Relaxed surfaces of Ti6O (P-31c)

Miller indices refer to the conventional cell with roughly a = 5.1 Å, c = 9.5 Å. A slab's termination, or an adsorbate's site, needn't be the most stable one. Unless it was free, the lattice is the bulk crystal's, which may come from another functional.

A (0001) slab (8 O and 48 Ti atoms), relaxed in r2SCAN:
56
Lattice="5.1034 0 0 0 8.8393 0 0 0 33.5881" pbc="T T F"
O 2.559 7.367 7.606
Ti 3.402 5.916 8.556
Ti 0.916 7.377 8.595
Ti 3.412 8.812 8.55
Ti 0.825 1.511 8.677
Ti 3.378 2.952 8.653
Ti 0.834 4.376 8.678
Ti 1.719 0.033 10.808
Ti 4.223 1.483 10.822
Ti 4.258 4.436 10.821
Ti 1.675 5.884 10.804
Ti 4.254 7.344 10.797
Ti 1.715 2.928 10.855
O 2.555 1.47 12.08
O 5.102 5.894 12.058
Ti 3.4 0.015 13.307
Ti 0.873 1.461 13.319
Ti 3.393 2.927 13.322
Ti 0.845 4.448 13.31
Ti 3.422 5.887 13.299
Ti 0.834 7.352 13.294
Ti 4.268 1.485 15.564
Ti 1.677 2.955 15.564
Ti 4.256 4.397 15.559
Ti 1.718 5.91 15.554
Ti 4.235 7.369 15.555
Ti 1.708 8.816 15.559
O 5.1 2.945 16.797
O 2.555 7.365 16.791
Ti 0.834 1.49 18.034
Ti 3.42 2.949 18.033
Ti 0.844 4.397 18.029
Ti 3.387 5.905 18.024
Ti 0.874 7.375 18.024
Ti 3.399 8.817 18.029
Ti 1.706 0.028 20.278
Ti 4.233 1.468 20.289
Ti 1.717 2.932 20.295
Ti 4.255 4.435 20.281
Ti 1.678 5.88 20.269
Ti 4.262 7.346 20.266
O 2.554 1.474 21.53
O 5.1 5.889 21.508
Ti 0.837 7.348 22.733
Ti 3.397 0.016 22.767
Ti 0.877 1.465 22.784
Ti 3.401 2.924 22.792
Ti 0.832 4.452 22.78
Ti 3.432 5.903 22.766
Ti 1.727 5.931 24.911
Ti 4.277 7.372 24.935
Ti 1.717 8.796 24.911
Ti 4.253 1.496 25.032
Ti 1.636 2.957 24.993
Ti 4.243 4.393 25.038
O 5.096 2.948 25.982

A (11-22) slab (10 O and 60 Ti atoms), relaxed in r2SCAN:
70
Lattice="8.8393 0 0 0 10.7347 0 0 0 24.0371" pbc="T T F"
Ti 2.921 1.776 7.429
O 7.369 3.306 7.353
Ti 1.499 7.143 7.429
O 5.89 8.673 7.353
Ti 0 1.839 7.496
Ti 5.884 1.862 7.467
Ti 4.419 7.206 7.496
Ti 7.375 7.229 7.467
Ti 2.939 4.786 7.738
Ti 1.481 10.153 7.738
Ti 5.97 4.781 7.805
Ti 8.79 4.761 7.805
Ti 4.469 10.128 7.805
Ti 7.289 10.149 7.805
Ti 1.486 3.027 9.606
Ti 4.399 3.008 9.58
Ti 7.372 3.017 9.582
Ti 0.021 8.376 9.58
Ti 2.934 8.395 9.606
Ti 5.887 8.384 9.582
O 2.954 4.505 9.786
O 1.466 9.872 9.786
Ti 2.927 0.62 9.928
Ti 1.493 5.988 9.928
Ti 0.017 0.615 9.955
Ti 5.889 0.625 9.957
Ti 4.402 5.982 9.955
Ti 7.37 5.992 9.957
Ti 2.952 4.209 11.838
Ti 1.468 9.576 11.838
Ti 5.915 4.238 11.875
Ti 8.816 4.228 11.872
Ti 4.443 9.596 11.872
Ti 7.344 9.605 11.875
O 5.887 0.349 12.019
O 7.372 5.716 12.019
Ti 4.443 1.837 12.165
Ti 7.344 1.827 12.162
Ti 1.468 1.857 12.199
Ti 2.952 7.224 12.199
Ti 5.915 7.195 12.162
Ti 8.816 7.205 12.165
Ti 0.017 0.083 14.082
Ti 2.927 0.078 14.109
Ti 5.889 0.073 14.08
Ti 1.493 5.445 14.109
Ti 7.37 5.441 14.08
Ti 4.402 5.451 14.082
O 1.466 1.561 14.251
O 2.954 6.928 14.251
Ti 2.934 3.038 14.431
Ti 1.486 8.406 14.431
Ti 5.887 3.049 14.455
Ti 0.021 3.057 14.457
Ti 4.399 8.424 14.457
Ti 7.372 8.416 14.455
Ti 4.469 1.305 16.232
Ti 7.289 1.284 16.232
Ti 5.97 6.652 16.232
Ti 8.79 6.672 16.232
Ti 1.481 1.28 16.299
Ti 2.939 6.647 16.299
Ti 4.419 4.227 16.542
Ti 0 9.594 16.542
Ti 7.375 4.203 16.57
Ti 1.499 4.29 16.608
Ti 5.884 9.571 16.57
Ti 2.921 9.657 16.608
O 5.89 2.76 16.684
O 7.369 8.127 16.684

A (2-1-12) slab (10 O and 60 Ti atoms), relaxed in r2SCAN:
70
Lattice="8.8393 0 0 0 10.7347 0 0 0 25.9244" pbc="T T F"
O 1.498 4.889 7.589
Ti 1.513 3.105 8.209
Ti 4.491 3.094 8.402
Ti 7.382 3.12 8.428
Ti 0.025 8.533 8.425
Ti 5.952 8.523 8.38
Ti 3.05 8.552 8.352
Ti 0.051 5.634 8.663
Ti 2.964 5.611 8.65
Ti 5.922 5.621 8.738
Ti 4.422 0.22 8.823
Ti 7.385 0.234 8.765
Ti 1.531 0.195 8.866
O 5.92 3.775 9.65
O 7.378 9.123 9.673
Ti 0.045 1.928 10.449
Ti 1.572 7.309 10.385
Ti 5.917 1.88 10.523
Ti 2.939 1.974 10.456
Ti 7.43 7.244 10.519
Ti 4.424 7.293 10.472
Ti 1.429 4.492 10.948
Ti 4.467 4.486 10.928
Ti 2.993 9.806 10.926
Ti 7.345 4.467 10.969
Ti 5.93 9.811 10.967
Ti 8.791 9.823 10.992
O 1.476 2.6 11.825
O 2.959 7.931 11.856
Ti 1.503 0.698 12.664
Ti 4.453 0.698 12.724
Ti 2.976 6.053 12.694
Ti 7.341 0.709 12.779
Ti 5.92 6.06 12.768
Ti 8.814 6.069 12.762
Ti 1.498 8.629 13.145
Ti 0.026 3.27 13.162
Ti 2.919 3.279 13.156
Ti 5.863 3.286 13.23
Ti 4.386 8.641 13.201
Ti 7.336 8.64 13.26
O 5.88 1.408 14.069
O 7.363 6.739 14.099
Ti 0.048 10.251 14.932
Ti 7.41 4.846 14.977
Ti 1.495 4.872 14.955
Ti 4.372 4.853 14.997
Ti 2.909 10.263 14.957
Ti 5.846 10.268 14.999
Ti 1.41 2.094 15.405
Ti 2.922 7.458 15.401
Ti 4.416 2.046 15.452
Ti 7.267 2.03 15.539
Ti 5.9 7.365 15.469
Ti 8.794 7.411 15.475
O 1.461 0.215 16.251
O 2.919 5.563 16.275
Ti 4.417 9.118 17.101
Ti 7.309 9.144 17.059
Ti 2.918 3.717 17.187
Ti 1.454 9.104 17.16
Ti 5.875 3.728 17.274
Ti 8.789 3.705 17.262
Ti 2.888 0.816 17.544
Ti 8.814 0.805 17.499
Ti 1.458 6.218 17.496
Ti 4.349 6.244 17.522
Ti 5.789 0.786 17.573
Ti 7.327 6.233 17.715
O 7.342 4.45 18.335

A (2-1-12) slab (10 O and 60 Ti atoms), relaxed in r2SCAN with the first 28 atoms held:
70
Lattice="8.8393 0 0 0 10.7347 0 0 0 25.0343" pbc="T T F"
O 1.473 5.018 10.95
O 2.946 10.386 10.95
Ti 1.466 3.131 11.84
Ti 2.954 8.499 11.84
Ti 4.442 3.12 11.862
Ti 7.352 3.113 11.873
Ti 5.907 8.481 11.873
Ti 8.817 8.487 11.862
Ti 1.488 0.343 12.271
Ti 4.398 0.337 12.282
Ti 7.374 0.325 12.304
Ti 0.022 5.704 12.282
Ti 2.932 5.71 12.271
Ti 5.885 5.692 12.304
O 5.893 3.805 13.195
O 7.366 9.173 13.195
Ti 0.022 1.907 14.107
Ti 2.932 1.9 14.118
Ti 5.885 1.918 14.085
Ti 1.488 7.268 14.118
Ti 4.398 7.274 14.107
Ti 7.374 7.286 14.085
Ti 1.466 4.479 14.549
Ti 4.442 4.491 14.527
Ti 7.352 4.497 14.516
Ti 2.954 9.846 14.549
Ti 5.907 9.864 14.516
Ti 8.817 9.858 14.527
Ti 2.955 0.243 7.439
Ti 1.465 5.61 7.439
Ti 5.901 0.24 7.479
Ti 8.835 0.206 7.496
Ti 4.424 5.574 7.496
Ti 7.358 5.608 7.479
Ti 1.526 2.648 7.905
Ti 4.39 2.659 7.917
Ti 7.367 2.692 7.854
Ti 0.03 8.026 7.917
Ti 2.893 8.015 7.905
Ti 5.892 8.059 7.854
O 7.365 0.833 8.744
O 5.894 6.201 8.744
Ti 5.888 4.325 9.609
Ti 0.035 4.363 9.564
Ti 2.911 4.397 9.576
Ti 4.385 9.73 9.564
Ti 7.371 9.692 9.609
Ti 1.508 9.764 9.576
Ti 2.969 1.533 10.045
Ti 1.45 6.901 10.045
Ti 5.921 1.524 10.053
Ti 8.798 1.542 10.051
Ti 4.461 6.909 10.051
Ti 7.338 6.891 10.053
O 1.475 2.594 15.397
O 2.945 7.962 15.397
Ti 1.461 0.758 16.318
Ti 2.959 6.125 16.318
Ti 4.425 0.71 16.395
Ti 7.328 0.728 16.386
Ti 5.931 6.096 16.386
Ti 8.834 6.078 16.395
Ti 2.916 3.26 16.645
Ti 8.833 3.251 16.59
Ti 1.504 8.627 16.645
Ti 4.426 8.619 16.59
Ti 5.821 3.221 16.745
Ti 7.438 8.588 16.745
O 5.871 1.471 17.448
O 7.388 6.838 17.448

A (21-33) slab (14 O and 84 Ti atoms), relaxed in r2SCAN with the first 38 atoms held:
98
Lattice="10.7347 0 0 1.2131 13.4477 0 0 0 25.1117" pbc="T T F"
Ti 10.16 7.487 10.654
Ti 7.167 4.497 10.82
Ti 4.793 6.02 10.902
Ti 1.806 3.054 11.076
Ti 10.148 4.55 11.129
O 8.658 3.092 11.216
Ti 7.173 1.63 11.317
Ti 4.775 3.103 11.362
O 3.29 1.64 11.462
Ti 1.8 0.183 11.55
Ti 10.142 1.678 11.603
Ti 8.368 12.16 11.777
Ti 4.781 0.235 11.859
Ti 3.001 10.693 12.025
Ti 11.373 12.22 12.129
Ti 8.38 9.23 12.295
Ti 6.006 10.752 12.378
Ti 3.019 7.786 12.551
Ti 11.361 9.282 12.604
O 9.871 7.825 12.692
Ti 8.386 6.362 12.792
Ti 5.988 7.835 12.838
O 4.503 6.372 12.938
Ti 3.013 4.915 13.026
Ti 0.62 6.411 13.079
Ti 8.368 3.445 13.252
Ti 5.994 4.968 13.335
Ti 3.001 1.977 13.501
Ti 0.638 3.504 13.605
Ti 8.38 0.514 13.771
Ti 6.006 2.037 13.853
Ti 4.232 12.519 14.027
Ti 0.627 0.567 14.08
O 11.084 12.557 14.168
Ti 9.599 11.095 14.268
Ti 7.201 12.567 14.313
O 5.716 11.105 14.414
Ti 4.226 9.648 14.501
Ti 5.908 11.457 7.635
Ti 11.296 9.929 7.791
Ti 8.761 11.285 7.829
Ti 6.046 8.557 7.942
Ti 3.623 9.847 8.05
O 7.481 7.039 8.09
Ti 0.682 7.091 8.211
O 2.112 5.594 8.34
Ti 8.932 8.519 8.284
Ti 6.043 5.586 8.457
Ti 3.592 7.064 8.593
Ti 0.643 4.148 8.703
Ti 8.942 5.734 8.787
Ti 5.927 2.663 8.911
Ti 3.562 4.275 9.007
Ti 0.584 1.253 9.149
Ti 8.943 2.78 9.19
Ti 3.587 1.274 9.43
Ti 7.179 13.169 9.358
Ti 1.797 11.717 9.552
Ti 10.159 13.273 9.695
O 8.673 11.798 9.772
Ti 7.157 10.338 9.868
Ti 4.729 11.872 9.94
O 3.304 10.38 9.995
Ti 1.836 8.883 10.052
Ti 10.146 10.409 10.184
Ti 7.167 7.415 10.284
Ti 4.78 8.96 10.413
Ti 1.804 5.96 10.534
Ti 1.826 11.149 14.561
Ti 9.609 8.221 14.708
Ti 7.213 9.729 14.847
Ti 4.252 6.665 14.978
Ti 1.828 8.221 15.085
Ti 9.644 5.189 15.251
Ti 7.246 6.829 15.316
Ti 4.234 3.712 15.455
Ti 9.556 2.409 15.646
Ti 1.831 5.32 15.624
O 0.383 3.788 15.712
Ti 7.076 3.962 15.795
Ti 4.252 0.893 15.852
Ti 1.783 2.357 15.944
O 5.697 2.353 16.008
Ti 7.175 0.964 16.184
Ti 10.816 12.907 16.185
Ti 5.439 11.491 16.421
Ti 3.083 12.928 16.495
Ti 10.839 9.983 16.597
Ti 8.451 11.564 16.715
Ti 5.429 8.465 16.838
Ti 2.999 10.08 16.898
Ti 10.735 7.282 17.034
Ti 5.512 5.778 17.244
Ti 8.365 8.635 17.171
O 1.554 8.647 17.271
Ti 2.993 7.206 17.364
Ti 8.347 5.681 17.546
O 6.955 7.195 17.484

A (21-33) slab (14 O and 84 Ti atoms), relaxed in r2SCAN:
98
Lattice="10.7347 0 0 1.2131 13.4477 0 0 0 24.9251" pbc="T T F"
Ti 11.29 10.089 7.481
Ti 6.001 8.507 7.676
Ti 3.331 9.827 7.708
O 7.466 7.06 7.765
Ti 0.721 7.191 7.825
O 2.126 5.665 8.012
Ti 9.005 8.428 8.041
Ti 6.044 5.624 8.12
Ti 3.629 7.091 8.245
Ti 0.624 4.257 8.381
Ti 5.917 2.763 8.543
Ti 8.941 5.735 8.471
Ti 3.547 4.295 8.679
Ti 0.546 1.341 8.77
Ti 8.931 2.789 8.866
Ti 3.549 1.395 9.073
Ti 7.179 13.36 9.067
Ti 1.83 11.804 9.229
O 8.596 11.938 9.287
Ti 7.181 10.4 9.391
Ti 10.157 13.308 9.354
Ti 4.78 11.855 9.536
O 3.287 10.391 9.644
Ti 1.713 8.98 9.725
Ti 10.055 10.52 9.749
Ti 7.182 7.525 9.931
Ti 4.763 9.01 10.066
Ti 1.818 6.016 10.205
Ti 10.161 7.413 10.33
Ti 7.191 4.529 10.481
Ti 4.828 6.013 10.58
Ti 1.816 3.071 10.695
O 8.653 3.115 10.892
Ti 10.162 4.543 10.858
Ti 7.162 1.661 10.953
Ti 4.781 3.106 11.033
O 3.283 1.65 11.119
Ti 1.759 0.232 11.163
Ti 10.108 1.682 11.248
Ti 8.362 12.264 11.387
Ti 4.724 0.223 11.473
Ti 3.006 10.764 11.658
Ti 11.348 12.176 11.772
Ti 8.411 9.267 11.892
Ti 6.02 10.767 11.992
Ti 3.032 7.784 12.178
O 9.86 7.833 12.334
Ti 11.373 9.266 12.295
Ti 8.366 6.38 12.414
Ti 6.008 7.817 12.511
Ti 3.001 4.931 12.63
O 4.514 6.364 12.591
Ti 0.607 6.413 12.747
Ti 8.354 3.43 12.933
Ti 5.963 4.93 13.033
Ti 3.026 2.021 13.153
Ti 0.634 3.433 13.267
Ti 8.437 0.526 13.452
Ti 6.012 1.933 13.538
Ti 4.266 12.515 13.677
Ti 0.667 0.517 13.763
O 11.091 12.548 13.806
Ti 9.593 11.091 13.892
O 5.721 11.082 14.033
Ti 7.212 12.536 13.973
Ti 4.212 9.654 14.067
Ti 1.823 11.127 14.23
Ti 9.546 8.185 14.345
Ti 7.183 9.668 14.444
Ti 4.213 6.784 14.596
Ti 1.822 8.182 14.72
Ti 9.611 5.187 14.859
Ti 7.192 6.672 14.994
Ti 4.319 3.677 15.176
Ti 1.926 5.217 15.2
O 0.352 3.806 15.281
Ti 9.594 2.342 15.389
Ti 7.194 3.797 15.534
Ti 4.217 0.889 15.571
O 5.778 2.26 15.638
Ti 1.809 2.393 15.696
Ti 7.195 0.837 15.858
Ti 10.825 12.802 15.852
Ti 5.443 11.408 16.059
Ti 10.827 9.902 16.246
Ti 3.093 12.856 16.155
Ti 8.457 11.435 16.382
Ti 5.433 8.463 16.454
Ti 3.015 9.94 16.544
Ti 10.745 7.106 16.68
Ti 8.33 8.573 16.805
Ti 5.369 5.769 16.884
O 1.513 8.532 16.913
Ti 2.919 7.006 17.1
Ti 11.043 4.37 17.217
Ti 8.373 5.69 17.249
O 6.908 7.137 17.16
Ti 3.084 4.108 17.444

A (21-33) slab (14 O and 84 Ti atoms), relaxed in r2SCAN with the first 37 atoms held:
98
Lattice="10.7347 0 0 1.2131 13.4477 0 0 0 24.8557" pbc="T T F"
Ti 1.788 5.96 10.55
Ti 10.16 7.487 10.654
Ti 7.167 4.497 10.82
Ti 4.793 6.02 10.902
Ti 1.806 3.054 11.076
Ti 10.148 4.55 11.129
O 8.658 3.092 11.216
Ti 7.173 1.63 11.317
Ti 4.775 3.103 11.362
O 3.29 1.64 11.462
Ti 1.8 0.183 11.55
Ti 10.142 1.678 11.603
Ti 8.368 12.16 11.777
Ti 4.781 0.235 11.859
Ti 3.001 10.693 12.025
Ti 11.373 12.22 12.129
Ti 8.38 9.23 12.295
Ti 6.006 10.752 12.378
Ti 3.019 7.786 12.551
Ti 11.361 9.282 12.604
O 9.871 7.825 12.692
Ti 8.386 6.362 12.792
Ti 5.988 7.835 12.838
O 4.503 6.372 12.938
Ti 3.013 4.915 13.026
Ti 0.62 6.411 13.079
Ti 8.368 3.445 13.252
Ti 5.994 4.968 13.335
Ti 3.001 1.977 13.501
Ti 0.638 3.504 13.605
Ti 8.38 0.514 13.771
Ti 6.006 2.037 13.853
Ti 4.232 12.519 14.027
Ti 0.627 0.567 14.08
O 11.084 12.557 14.168
Ti 9.599 11.095 14.268
Ti 7.201 12.567 14.313
Ti 5.911 11.406 7.553
Ti 3.384 12.757 7.651
Ti 11.328 10.016 7.775
Ti 8.816 11.321 7.826
Ti 6.033 8.553 7.977
Ti 3.595 10.03 8.022
O 7.478 7.047 8.093
Ti 0.672 7.101 8.202
O 2.102 5.599 8.337
Ti 8.929 8.533 8.28
Ti 6.036 5.595 8.452
Ti 3.59 7.03 8.594
Ti 0.648 4.15 8.692
Ti 8.949 5.743 8.789
Ti 5.941 2.669 8.907
Ti 3.569 4.275 8.999
Ti 0.699 1.238 9.174
Ti 8.966 2.786 9.188
Ti 7.142 13.165 9.322
Ti 3.549 1.295 9.419
Ti 1.791 11.693 9.591
Ti 10.125 13.283 9.671
Ti 7.16 10.342 9.846
O 8.655 11.814 9.767
Ti 4.698 11.853 9.914
O 3.29 10.322 10.038
Ti 1.809 8.868 10.056
Ti 10.119 10.395 10.171
Ti 7.172 7.424 10.286
Ti 4.787 8.957 10.408
O 5.713 11.111 14.386
Ti 4.23 9.682 14.461
Ti 1.829 11.161 14.574
Ti 9.618 8.153 14.729
Ti 7.217 9.724 14.816
Ti 4.275 6.632 14.978
Ti 1.897 8.248 15.095
Ti 9.651 5.164 15.18
Ti 7.291 6.784 15.404
Ti 4.239 3.756 15.519
Ti 9.586 2.354 15.574
Ti 1.746 5.364 15.603
Ti 7.023 3.905 15.729
Ti 4.25 0.899 15.847
O 11.063 3.788 15.761
Ti 1.771 2.382 15.93
O 5.682 2.352 16.038
Ti 7.166 0.942 16.172
Ti 10.809 12.916 16.18
Ti 5.424 11.5 16.397
Ti 3.078 12.967 16.498
Ti 10.835 9.955 16.604
Ti 5.349 8.552 16.737
Ti 8.434 11.545 16.699
Ti 2.992 10.111 16.914
Ti 10.854 7.268 16.989
Ti 8.354 8.642 17.148
Ti 5.616 5.877 17.303
O 1.595 8.649 17.271
Ti 3.018 7.167 17.359
O 6.824 7.405 17.428

A (2-1-14) slab (12 O and 72 Ti atoms), relaxed in r2SCAN:
84
Lattice="8.8393 0 0 0 13.9057 0 0 0 23.883" pbc="T T F"
Ti 7.374 1.676 7.494
Ti 1.466 8.629 7.494
Ti 4.423 1.701 7.551
Ti 1.496 1.754 7.57
O 1.474 6.67 7.646
Ti 4.416 8.654 7.551
Ti 7.343 8.707 7.57
O 7.365 13.623 7.646
Ti 1.431 4.718 7.787
Ti 7.408 11.67 7.787
Ti 4.389 4.497 8.007
Ti 7.354 4.537 7.979
Ti 4.45 11.45 8.007
Ti 1.486 11.49 7.979
Ti 0.003 6.792 9.083
Ti 2.941 6.771 9.083
Ti 5.855 6.848 9.103
Ti 5.898 13.724 9.083
Ti 8.837 13.745 9.083
Ti 2.984 13.801 9.103
O 5.878 4.749 9.348
O 2.961 11.701 9.348
Ti 5.905 2.669 9.613
Ti 0.025 2.764 9.574
Ti 2.918 2.76 9.591
Ti 2.934 9.622 9.613
Ti 5.921 9.712 9.591
Ti 8.814 9.716 9.574
Ti 7.318 4.991 10.823
Ti 1.521 11.944 10.823
Ti 1.484 5.005 10.854
Ti 4.485 4.988 10.872
Ti 4.354 11.941 10.872
Ti 7.356 11.958 10.854
O 1.473 2.955 11.073
O 7.366 9.908 11.073
Ti 1.478 0.878 11.269
Ti 4.459 0.855 11.312
Ti 7.341 0.859 11.309
Ti 1.499 7.811 11.309
Ti 4.38 7.808 11.312
Ti 7.361 7.831 11.269
Ti 0.039 3.147 12.571
Ti 2.921 3.144 12.574
Ti 5.898 3.124 12.614
Ti 2.941 10.077 12.614
Ti 5.918 10.096 12.574
Ti 8.8 10.1 12.571
O 5.893 1.047 12.81
O 2.946 8 12.81
Ti 2.936 5.95 13.029
Ti 8.774 5.967 13.011
Ti 0.065 12.92 13.011
Ti 5.903 12.903 13.029
Ti 5.941 5.964 13.06
Ti 2.898 12.916 13.06
Ti 4.445 1.238 14.309
Ti 7.337 1.242 14.292
Ti 1.486 1.333 14.27
Ti 1.502 8.195 14.292
Ti 4.394 8.191 14.309
Ti 7.354 8.286 14.27
O 7.381 6.206 14.535
O 1.459 13.159 14.535
Ti 7.404 4.107 14.78
Ti 1.479 4.184 14.8
Ti 4.417 4.163 14.8
Ti 1.436 11.06 14.78
Ti 4.422 11.116 14.8
Ti 7.361 11.137 14.8
Ti 5.905 6.418 15.904
Ti 0.03 6.458 15.876
Ti 2.934 13.371 15.904
Ti 8.809 13.411 15.876
Ti 2.988 6.237 16.096
Ti 5.851 13.19 16.096
O 2.945 4.285 16.237
O 5.894 11.238 16.237
Ti 5.916 2.248 16.313
Ti 0.004 2.301 16.332
Ti 2.923 9.201 16.313
Ti 8.835 9.254 16.332
Ti 2.954 2.326 16.389
Ti 5.885 9.279 16.389

A (10-10) slab (6 O and 36 Ti atoms), relaxed in r2SCAN with the first 14 atoms held:
42
Lattice="5.1034 0 0 0 9.4441 0 0 0 26.5152" pbc="T T F"
Ti 4.257 1.124 11.814
Ti 0.847 3.598 11.814
Ti 4.257 5.846 11.77
Ti 0.847 8.32 11.77
Ti 1.68 1.124 13.257
O 0 2.361 13.265
Ti 3.423 3.598 13.257
Ti 1.718 5.846 13.279
Ti 3.385 8.32 13.279
Ti 4.27 1.124 14.724
Ti 0.834 3.598 14.724
Ti 4.232 5.846 14.746
O 2.552 7.083 14.738
Ti 0.872 8.32 14.746
Ti 1.5 1.153 7.476
Ti 3.603 3.569 7.476
Ti 1.539 5.896 7.476
Ti 3.564 8.27 7.476
O 2.552 2.361 8.747
Ti 4.264 1.143 8.879
Ti 0.839 3.579 8.879
Ti 4.276 5.896 8.862
Ti 0.828 8.27 8.862
Ti 1.739 1.132 10.29
Ti 3.364 3.59 10.29
Ti 1.667 5.868 10.313
Ti 3.437 8.298 10.313
O 0 7.083 10.362
Ti 1.731 1.126 16.235
Ti 3.373 3.596 16.235
Ti 1.645 5.889 16.182
Ti 3.458 8.277 16.182
Ti 4.274 1.134 17.614
Ti 0.83 3.588 17.614
O 2.552 2.361 17.743
Ti 4.132 5.864 17.787
Ti 0.971 8.302 17.787
Ti 1.485 1.209 19.039
Ti 3.619 3.513 19.039
Ti 1.498 5.839 19.086
O 0 7.083 19.135
Ti 3.605 8.327 19.086

A (2-1-11) slab (10 O and 60 Ti atoms), relaxed in r2SCAN:
70
Lattice="8.8393 0 0 4.4197 9.7827 0 0 0 25.9938" pbc="T T F"
Ti 5.951 8.355 7.419
Ti 8.828 8.285 7.52
Ti 7.287 5.937 7.641
Ti 10.236 5.995 7.599
Ti 11.686 8.353 7.564
O 2.937 2.325 7.706
Ti 4.379 6.007 7.708
Ti 4.395 3.271 8.518
Ti 10.296 3.253 8.487
Ti 2.929 0.624 8.596
Ti 7.339 3.2 8.607
O 5.872 6.828 8.784
Ti 5.832 0.626 8.923
Ti 8.863 0.607 8.905
O 7.355 1.607 9.895
Ti 2.858 5.206 9.909
Ti 8.824 5.243 9.945
Ti 4.449 7.79 9.909
Ti 7.313 7.828 9.866
Ti 10.31 7.769 9.89
Ti 5.866 5.178 10.019
Ti 2.975 2.587 11.045
Ti 5.902 2.573 11.03
Ti 8.827 2.604 10.986
O 10.294 6.148 11.176
Ti 8.81 9.764 11.238
Ti 11.776 9.778 11.246
Ti 1.467 0.006 11.265
Ti 5.901 7.135 12.339
Ti 8.861 7.139 12.311
Ti 11.762 7.128 12.293
O 2.949 0.969 12.366
Ti 10.282 4.526 12.423
Ti 4.432 4.524 12.487
Ti 7.347 4.504 12.503
Ti 4.407 1.931 13.507
Ti 1.492 1.951 13.491
Ti 7.397 1.929 13.571
O 5.891 5.486 13.628
Ti 4.398 9.098 13.683
Ti 7.358 9.103 13.655
Ti 10.337 9.11 13.701
Ti 7.372 6.449 14.729
Ti 10.323 6.459 14.748
O 7.384 0.307 14.818
Ti 4.449 6.473 14.756
Ti 5.864 3.868 14.949
Ti 2.937 3.882 14.964
Ti 8.851 3.851 15.007
Ti 8.855 1.212 16.049
Ti 2.973 1.277 15.975
Ti 5.981 1.249 16.085
O 10.323 4.848 16.099
Ti 5.946 8.41 16.128
Ti 8.81 8.448 16.085
Ti 11.788 8.468 16.104
Ti 3.007 5.829 17.071
Ti 8.815 5.848 17.088
O 7.387 9.41 17.209
Ti 1.5 3.255 17.387
Ti 5.911 5.831 17.398
Ti 4.445 3.184 17.475
Ti 7.382 3.202 17.507
Ti 4.46 0.448 18.286
O 5.902 4.13 18.288
Ti 1.552 0.518 18.352
Ti 7.443 0.46 18.394
Ti 10.412 7.884 18.43
Ti 4.43 7.952 18.474
Ti 7.308 7.883 18.575

A (21-32) slab (14 O and 84 Ti atoms), relaxed in r2SCAN with the first 37 atoms held:
98
Lattice="10.7347 0 0 -4.8524 12.6002 0 0 0 25.4448" pbc="T T F"
Ti 9.331 1.194 10.727
Ti 1.556 7.485 10.766
Ti 1.385 0.902 11.045
Ti 4.345 7.163 11.053
O 2.077 2.867 11.158
Ti 2.763 4.835 11.257
Ti 5.704 11.166 11.288
Ti 5.546 4.566 11.583
Ti -2.248 10.835 11.552
O 6.231 6.534 11.683
Ti 3.964 2.238 11.788
Ti 6.923 8.499 11.795
Ti 6.753 1.915 12.074
Ti -1.023 8.207 12.114
Ti 8.118 5.894 12.302
Ti 0.343 12.186 12.341
Ti 0.172 5.602 12.62
Ti 3.131 11.863 12.628
O 0.864 7.567 12.733
Ti 1.55 9.535 12.832
Ti 9.343 3.266 12.863
Ti 1.392 2.935 13.127
Ti 4.333 9.266 13.158
O 5.018 11.234 13.258
Ti -0.172 0.599 13.37
Ti 2.751 6.938 13.362
Ti 5.54 6.615 13.649
Ti 2.616 0.307 13.688
Ti 3.982 4.286 13.916
Ti -3.83 10.594 13.877
Ti 6.771 3.963 14.203
Ti -1.041 10.302 14.195
O -0.349 12.267 14.307
Ti 5.189 1.635 14.407
Ti -2.605 7.966 14.438
Ti 7.972 1.366 14.733
Ti 0.178 7.635 14.702
Ti 5.441 0.461 7.591
Ti -2.233 6.874 7.599
Ti 7.001 4.255 7.723
Ti -0.8 10.468 7.709
O -0.329 6.096 7.872
Ti -1.063 4.166 7.963
Ti 1.921 10.452 7.99
Ti 8.114 1.739 8.199
Ti 0.313 8.016 8.344
O 3.862 9.728 8.335
Ti 0.153 1.473 8.489
Ti 3.192 7.77 8.523
Ti 1.474 5.488 8.729
Ti 4.49 11.655 8.758
Ti 4.363 5.146 9.007
Ti -3.441 11.474 9.023
Ti 2.777 2.773 9.189
Ti 5.688 9.106 9.163
Ti 5.614 2.439 9.453
Ti -2.182 8.745 9.511
O -1.578 10.779 9.553
Ti 3.927 0.151 9.721
Ti 6.839 6.457 9.718
Ti -1.035 6.113 9.984
Ti 1.906 12.465 9.976
O 7.465 1.811 10.156
Ti 8.108 3.779 10.226
Ti 0.304 10.161 10.249
Ti 0.202 3.488 10.489
Ti 3.13 9.82 10.46
O 8.644 3.336 14.814
Ti -1.37 5.282 14.991
Ti 1.529 11.658 14.982
Ti 1.429 4.981 15.221
Ti 4.356 11.341 15.22
Ti -0.216 2.67 15.479
Ti 2.76 9.007 15.479
Ti 2.622 2.362 15.728
Ti 5.629 8.679 15.842
O 3.296 4.351 15.907
Ti 3.918 6.393 15.962
Ti 1.013 0.022 16.052
Ti 6.732 6.091 16.234
Ti -1.057 12.367 16.275
Ti 5.158 3.646 16.428
Ti -2.651 9.957 16.441
O 7.493 7.982 16.501
Ti 0.247 9.637 16.71
Ti 7.955 3.4 16.771
Ti -1.392 7.29 16.934
Ti 6.398 1.097 16.994
Ti 9.187 0.812 17.206
Ti 1.433 7.123 17.171
Ti -0.065 4.625 17.506
Ti 2.753 11.005 17.473
O 2.051 9.075 17.578
Ti 2.572 4.678 17.763
Ti 5.468 10.955 17.781
Ti 1.13 1.937 17.926
Ti 3.94 8.298 17.89
O 0.13 0.259 18.105
